Relaxed structures from a DFT study of gaseous SiCl4(NHMe2); name: tetrachloro(dimethylamine)silicon

They can include metastable forms and fragments. An ion may have rearranged or come apart. Learned potentials proposed many of the starting structures.

The neutral form of SiCl4(NHMe2) (2 C, 4 Cl, 7 H, 1 N and 1 Si atoms, singlet), relaxed in ωB97X-D3(BJ):
15
pbc="F F F"
Si 1.471 0.917 -0.244
Cl 3.042 2.199 -0.811
Cl 2.536 -0.831 -0.569
Cl 0.15 1.692 -1.64
Cl 1.463 1.508 1.743
C -0.575 -1.321 -0.736
N -0.134 -0.36 0.303
C -1.325 0.311 0.873
H -1.302 -2.029 -0.309
H -1.052 -0.761 -1.55
H 0.285 -1.87 -1.131
H 0.313 -0.891 1.049
H -2.031 -0.44 1.26
H -1.813 0.89 0.08
H -1.028 0.985 1.682

The cation of SiCl4(NHMe2) (2 C, 4 Cl, 7 H, 1 N and 1 Si atoms, charge +1, doublet), relaxed in ωB97X-D3(BJ):
15
pbc="F F F"
Si 2.493 1.297 -0.604
Cl 3.887 2.703 -0.418
Cl 0.641 2.122 -0.774
Cl 2.44 0.133 1.081
Cl 2.811 0.097 -2.182
C -0.798 -1.27 -0.734
N -0.742 -0.538 0.497
C -1.895 -0.065 1.201
H -1.211 -2.277 -0.524
H -1.494 -0.767 -1.426
H 0.205 -1.358 -1.17
H 0.185 -0.315 0.88
H -1.805 -0.333 2.268
H -2.814 -0.471 0.761
H -1.901 1.042 1.145

The anion of SiCl4(NHMe2) (2 C, 4 Cl, 7 H, 1 N and 1 Si atoms, charge -1, doublet), relaxed in ωB97X-D3(BJ):
15
pbc="F F F"
Si 1.59 0.553 -0.658
Cl 3.385 1.223 -1.687
Cl 2.538 -1.413 0.223
Cl 0.169 2.017 -1.638
Cl 1.881 1.667 1.136
C -0.854 -1.245 -0.62
N -0.263 -0.34 0.361
C -1.244 0.528 1.003
H -1.67 -1.854 -0.185
H -1.255 -0.646 -1.452
H -0.07 -1.908 -1.01
H 0.267 -0.872 1.045
H -2.042 -0.054 1.506
H -1.695 1.177 0.239
H -0.736 1.167 1.736

The neutral form of SiCl3(NHMe2) (2 C, 3 Cl, 7 H, 1 N and 1 Si atoms, doublet), relaxed in ωB97X-D3(BJ):
14
pbc="F F F"
Si -0.476 -0.974 -1.448
Cl -2.261 -0.051 -1.965
Cl -1.255 -2.7 -0.291
Cl 0.994 0.299 -2.431
C 1.112 -0.557 0.843
N -0.177 -0.097 0.263
C -0.299 1.38 0.312
H 1.127 -1.654 0.852
H 1.218 -0.174 1.869
H 1.927 -0.178 0.215
H -0.927 -0.505 0.822
H -1.261 1.677 -0.122
H 0.514 1.821 -0.276
H -0.235 1.715 1.357

The cation of SiCl3(NHMe2) (2 C, 3 Cl, 7 H, 1 N and 1 Si atoms, charge +1, singlet), relaxed in ωB97X-D3(BJ):
14
pbc="F F F"
Si -0.612 -0.802 -1.319
Cl -2.403 -0.087 -1.819
Cl -0.64 -2.77 -1.007
Cl 0.862 -0.195 -2.512
C 1.05 -0.559 0.924
N -0.24 -0.055 0.34
C -0.271 1.448 0.316
H 1.02 -1.653 0.988
H 1.176 -0.126 1.925
H 1.874 -0.243 0.273
H -0.997 -0.366 0.956
H -1.244 1.788 -0.056
H 0.53 1.802 -0.345
H -0.106 1.819 1.336

The anion of SiCl3(NHMe2) (2 C, 3 Cl, 7 H, 1 N and 1 Si atoms, charge -1, singlet), relaxed in ωB97X-D3(BJ):
14
pbc="F F F"
Si 0.455 -0.777 -1.857
Cl -1.308 -0.018 -2.835
Cl -1.928 -1.885 1.647
Cl 1.734 0.978 -2.117
C 1.074 -0.498 0.842
N -0.075 -0.273 -0.062
C -0.685 1.048 0.186
H 1.54 -1.463 0.593
H 0.706 -0.542 1.877
H 1.811 0.306 0.71
H -0.799 -0.973 0.28
H -1.575 1.154 -0.444
H 0.036 1.838 -0.062
H -0.985 1.104 1.243
